Relaxed structures from a DFT study of MoCl2 adsorbed on Mo(110) precovered with 7.1 Cl per nm²

They can include metastable forms and reference structures, such as a clean host or a free molecule. Learned potentials proposed many of the starting structures, and made any amorphous part.

A slab (Cl10Mo65), relaxed in rev-vdW-DF2 with the first 32 atoms held:
75
Lattice="10.9074 0 0 -3.6358 10.2836 0 0 0 22.5" pbc="T T F"
Mo 0 0 6
Mo 2.727 0 6
Mo 5.454 0 6
Mo 8.181 0 6
Mo -0.909 2.571 6
Mo 1.818 2.571 6
Mo 4.545 2.571 6
Mo 7.272 2.571 6
Mo -1.818 5.142 6
Mo 0.909 5.142 6
Mo 3.636 5.142 6
Mo 6.363 5.142 6
Mo -2.727 7.713 6
Mo 0 7.713 6
Mo 2.727 7.713 6
Mo 5.454 7.713 6
Mo 0.909 1.285 8.226
Mo 3.636 1.285 8.226
Mo 6.363 1.285 8.226
Mo 9.089 1.285 8.226
Mo 0 3.856 8.226
Mo 2.727 3.856 8.226
Mo 5.454 3.856 8.226
Mo 8.181 3.856 8.226
Mo -0.909 6.427 8.226
Mo 1.818 6.427 8.226
Mo 4.545 6.427 8.226
Mo 7.272 6.427 8.226
Mo -1.818 8.998 8.226
Mo 0.909 8.998 8.226
Mo 3.636 8.998 8.226
Mo 6.363 8.998 8.226
Mo 8.163 0.013 10.431
Mo 1.819 2.567 10.45
Mo 4.562 2.558 10.43
Mo 9.985 2.587 10.434
Mo 6.382 5.135 10.434
Mo 9.068 5.112 10.449
Mo 5.45 7.712 10.45
Mo 7.264 2.561 10.55
Mo 0.917 5.139 10.454
Mo 3.63 5.148 10.461
Mo 0.009 7.725 10.472
Mo 2.718 7.715 10.478
Mo 8.175 7.72 10.454
Mo -3.628 10.281 10.461
Mo -0.904 10.275 10.479
Mo 1.814 10.277 10.509
Mo 0.839 1.313 12.529
Mo 2.793 3.834 12.527
Mo 4.594 6.372 12.528
Mo 6.319 9.054 12.527
Mo 6.332 1.244 12.641
Mo 8.227 3.924 12.641
Mo -0.89 6.454 12.561
Mo 9.155 1.25 12.686
Mo 3.591 1.263 12.665
Mo 0.026 3.9 12.671
Mo 5.397 3.905 12.686
Mo 7.305 6.468 12.672
Mo 3.63 8.949 12.665
Mo 0.919 9.011 12.715
Mo 1.746 6.459 12.933
Mo -1.766 8.941 12.941
Cl 7.689 0.325 14.563
Cl 1.972 0.632 14.578
Cl 5.014 2.215 14.563
Cl 9.53 2.965 14.568
Cl 1.69 4.471 14.601
Cl 6.884 4.833 14.568
Cl 3.574 7.211 14.577
Cl 7.283 8.23 14.604
Mo -0.216 7.416 14.654
Cl 1.105 9.274 15.234
Cl -1.16 6.093 16.277

A slab (Cl10Mo65), relaxed in rev-vdW-DF2 with the first 32 atoms held:
75
Lattice="10.9074 0 0 -3.6358 10.2836 0 0 0 22.5" pbc="T T F"
Mo 0 0 6
Mo 2.727 0 6
Mo 5.454 0 6
Mo 8.181 0 6
Mo -0.909 2.571 6
Mo 1.818 2.571 6
Mo 4.545 2.571 6
Mo 7.272 2.571 6
Mo -1.818 5.142 6
Mo 0.909 5.142 6
Mo 3.636 5.142 6
Mo 6.363 5.142 6
Mo -2.727 7.713 6
Mo 0 7.713 6
Mo 2.727 7.713 6
Mo 5.454 7.713 6
Mo 0.909 1.285 8.226
Mo 3.636 1.285 8.226
Mo 6.363 1.285 8.226
Mo 9.089 1.285 8.226
Mo 0 3.856 8.226
Mo 2.727 3.856 8.226
Mo 5.454 3.856 8.226
Mo 8.181 3.856 8.226
Mo -0.909 6.427 8.226
Mo 1.818 6.427 8.226
Mo 4.545 6.427 8.226
Mo 7.272 6.427 8.226
Mo -1.818 8.998 8.226
Mo 0.909 8.998 8.226
Mo 3.636 8.998 8.226
Mo 6.363 8.998 8.226
Mo 5.475 0.03 10.449
Mo 8.161 0.007 10.435
Mo 4.557 2.555 10.435
Mo 9.981 2.584 10.431
Mo 6.381 5.13 10.431
Mo 5.458 7.713 10.45
Mo 2.718 0.003 10.455
Mo 1.817 2.575 10.45
Mo 7.279 2.581 10.55
Mo -1.813 5.148 10.508
Mo 0.904 5.15 10.478
Mo 3.628 5.145 10.461
Mo -2.718 7.711 10.478
Mo -0.009 7.7 10.472
Mo 2.732 7.705 10.454
Mo -3.63 10.278 10.461
Mo 0.843 1.307 12.527
Mo 2.797 3.829 12.528
Mo 4.588 6.371 12.526
Mo 6.313 9.055 12.528
Mo 6.315 1.218 12.641
Mo 8.211 3.9 12.64
Mo 0.891 8.972 12.561
Mo 3.61 1.24 12.672
Mo 9.145 1.236 12.686
Mo 0.045 3.88 12.665
Mo 5.39 3.892 12.686
Mo -0.918 6.415 12.714
Mo 7.279 6.477 12.665
Mo 3.601 8.957 12.673
Mo 1.765 6.484 12.94
Mo -1.746 8.966 12.936
Cl 7.655 0.309 14.567
Cl 1.945 0.671 14.603
Cl 5.011 2.179 14.568
Cl 9.53 2.927 14.562
Cl 1.664 4.51 14.578
Cl 6.853 4.819 14.562
Cl 3.623 7.198 14.603
Cl 7.332 8.214 14.576
Mo 0.215 8.011 14.655
Cl -1.106 6.153 15.234
Cl 1.152 9.33 16.286

A slab (Cl10Mo65), relaxed in rev-vdW-DF2 with the first 32 atoms held:
75
Lattice="10.9074 0 0 -3.6358 10.2836 0 0 0 22.5" pbc="T T F"
Mo 0 0 6
Mo 2.727 0 6
Mo 5.454 0 6
Mo 8.181 0 6
Mo -0.909 2.571 6
Mo 1.818 2.571 6
Mo 4.545 2.571 6
Mo 7.272 2.571 6
Mo -1.818 5.142 6
Mo 0.909 5.142 6
Mo 3.636 5.142 6
Mo 6.363 5.142 6
Mo -2.727 7.713 6
Mo 0 7.713 6
Mo 2.727 7.713 6
Mo 5.454 7.713 6
Mo 0.909 1.285 8.226
Mo 3.636 1.285 8.226
Mo 6.363 1.285 8.226
Mo 9.089 1.285 8.226
Mo 0 3.856 8.226
Mo 2.727 3.856 8.226
Mo 5.454 3.856 8.226
Mo 8.181 3.856 8.226
Mo -0.909 6.427 8.226
Mo 1.818 6.427 8.226
Mo 4.545 6.427 8.226
Mo 7.272 6.427 8.226
Mo -1.818 8.998 8.226
Mo 0.909 8.998 8.226
Mo 3.636 8.998 8.226
Mo 6.363 8.998 8.226
Mo 0.019 0.003 10.44
Mo 7.266 2.59 10.44
Mo 9.997 2.568 10.438
Mo 0.923 5.136 10.4
Mo 6.352 5.148 10.446
Mo 2.715 7.728 10.449
Mo 4.524 10.257 10.429
Mo 1.826 2.574 10.492
Mo 4.545 2.57 10.454
Mo 3.635 5.124 10.497
Mo 9.085 5.148 10.476
Mo -0.007 7.723 10.495
Mo 5.44 7.728 10.485
Mo 8.177 7.714 10.453
Mo -0.905 10.274 10.456
Mo 1.837 10.26 10.514
Mo 4.494 6.489 12.514
Mo 3.602 1.282 12.648
Mo 6.378 1.311 12.595
Mo 9.1 1.314 12.601
Mo -0.915 6.384 12.568
Mo 1.767 6.38 12.639
Mo 0.944 8.934 12.619
Mo 6.395 9.012 12.605
Mo 0.899 1.246 12.668
Mo 2.717 3.821 12.661
Mo 5.522 3.807 12.694
Mo -0.026 3.86 12.682
Mo 8.127 3.861 12.662
Mo 7.276 6.418 12.681
Mo -1.902 9.021 12.706
Mo 3.753 9.116 12.949
Mo 9.883 2.525 14.537
Cl 5.627 5.703 14.521
Cl -0.276 9.88 14.53
Cl 4.057 2.886 14.567
Cl 1.444 4.774 14.597
Cl -2.095 7.194 14.579
Cl 2.215 7.894 14.554
Cl 6.693 0.6 14.868
Cl 5.496 8.908 14.85
Cl 0.83 1.272 15.236
Cl 8.053 3.825 15.217

A slab (Cl10Mo65), relaxed in rev-vdW-DF2 with the first 32 atoms held:
75
Lattice="10.9074 0 0 -3.6358 10.2836 0 0 0 22.5" pbc="T T F"
Mo 0 0 6
Mo 2.727 0 6
Mo 5.454 0 6
Mo 8.181 0 6
Mo -0.909 2.571 6
Mo 1.818 2.571 6
Mo 4.545 2.571 6
Mo 7.272 2.571 6
Mo -1.818 5.142 6
Mo 0.909 5.142 6
Mo 3.636 5.142 6
Mo 6.363 5.142 6
Mo -2.727 7.713 6
Mo 0 7.713 6
Mo 2.727 7.713 6
Mo 5.454 7.713 6
Mo 0.909 1.285 8.226
Mo 3.636 1.285 8.226
Mo 6.363 1.285 8.226
Mo 9.089 1.285 8.226
Mo 0 3.856 8.226
Mo 2.727 3.856 8.226
Mo 5.454 3.856 8.226
Mo 8.181 3.856 8.226
Mo -0.909 6.427 8.226
Mo 1.818 6.427 8.226
Mo 4.545 6.427 8.226
Mo 7.272 6.427 8.226
Mo -1.818 8.998 8.226
Mo 0.909 8.998 8.226
Mo 3.636 8.998 8.226
Mo 6.363 8.998 8.226
Mo 5.474 0.007 10.427
Mo 1.8 2.58 10.437
Mo 7.285 2.564 10.424
Mo 3.641 5.135 10.447
Mo 9.085 5.14 10.395
Mo 0.012 7.712 10.45
Mo 2.728 0.001 10.455
Mo 10.904 0.001 10.471
Mo 4.537 2.583 10.459
Mo 9.994 2.554 10.497
Mo 0.925 5.13 10.485
Mo 6.385 5.15 10.477
Mo 2.713 7.715 10.455
Mo 5.443 7.708 10.476
Mo 8.18 7.706 10.496
Mo 4.547 10.281 10.498
Mo 3.541 1.321 12.534
Mo 5.459 3.831 12.537
Mo 9.042 1.292 12.641
Mo -0.002 3.876 12.555
Mo 4.514 6.508 12.606
Mo 0.983 1.235 12.7
Mo 6.341 1.259 12.652
Mo 8.204 3.868 12.667
Mo -0.859 6.41 12.678
Mo 1.916 6.385 12.668
Mo 7.316 6.399 12.654
Mo -1.8 9.016 12.658
Mo 0.947 8.989 12.691
Mo 3.626 8.995 12.738
Mo 6.379 8.978 12.685
Mo 2.761 3.841 12.768
Cl 10.305 0.369 14.545
Cl 4.709 0.662 14.54
Cl 7.716 2.265 14.546
Cl 5.991 7.222 14.543
Mo 0.142 7.645 14.549
Cl 1.126 3.093 14.597
Cl 8.612 5.424 14.598
Cl 4.381 4.085 14.718
Cl 3.654 9.209 15.083
Cl 1.962 6.3 15.195
Cl -1.711 8.932 15.231

A slab (Cl8Mo64), relaxed in rev-vdW-DF2 with the first 32 atoms held:
72
Lattice="10.9074 0 0 -3.6358 10.2836 0 0 0 22.5" pbc="T T F"
Mo 0 0 6
Mo 2.727 0 6
Mo 5.454 0 6
Mo 8.181 0 6
Mo -0.909 2.571 6
Mo 1.818 2.571 6
Mo 4.545 2.571 6
Mo 7.272 2.571 6
Mo -1.818 5.142 6
Mo 0.909 5.142 6
Mo 3.636 5.142 6
Mo 6.363 5.142 6
Mo -2.727 7.713 6
Mo 0 7.713 6
Mo 2.727 7.713 6
Mo 5.454 7.713 6
Mo 0.909 1.285 8.226
Mo 3.636 1.285 8.226
Mo 6.363 1.285 8.226
Mo 9.089 1.285 8.226
Mo 0 3.856 8.226
Mo 2.727 3.856 8.226
Mo 5.454 3.856 8.226
Mo 8.181 3.856 8.226
Mo -0.909 6.427 8.226
Mo 1.818 6.427 8.226
Mo 4.545 6.427 8.226
Mo 7.272 6.427 8.226
Mo -1.818 8.998 8.226
Mo 0.909 8.998 8.226
Mo 3.636 8.998 8.226
Mo 6.363 8.998 8.226
Mo 8.164 0.011 10.438
Mo 4.561 2.559 10.438
Mo 9.983 2.582 10.437
Mo 0.915 5.145 10.449
Mo 6.379 5.131 10.437
Mo -2.726 7.72 10.449
Mo 2.725 7.705 10.449
Mo -0.916 10.28 10.449
Mo 5.459 0.007 10.486
Mo 1.818 2.571 10.465
Mo 7.271 2.571 10.541
Mo 3.626 5.149 10.477
Mo 9.084 5.134 10.486
Mo 0 7.712 10.466
Mo 5.453 7.713 10.465
Mo -3.626 10.276 10.477
Mo 0.851 1.315 12.544
Mo 2.785 3.829 12.543
Mo 4.593 6.381 12.543
Mo 6.316 9.044 12.543
Mo -0.869 6.485 12.567
Mo 0.869 8.942 12.569
Mo 3.635 1.249 12.671
Mo 6.328 1.236 12.66
Mo 9.149 1.243 12.681
Mo 0.001 3.89 12.671
Mo 5.395 3.898 12.681
Mo 8.215 3.905 12.66
Mo 7.303 6.439 12.671
Mo 3.601 8.983 12.672
Mo 1.76 6.472 12.778
Mo -1.756 8.957 12.775
Cl 7.652 0.309 14.594
Cl 2.042 0.551 14.566
Cl 5.013 2.175 14.595
Cl 9.531 2.966 14.594
Cl 1.594 4.594 14.565
Cl 6.89 4.832 14.594
Cl 3.478 7.25 14.566
Cl 7.435 8.176 14.564
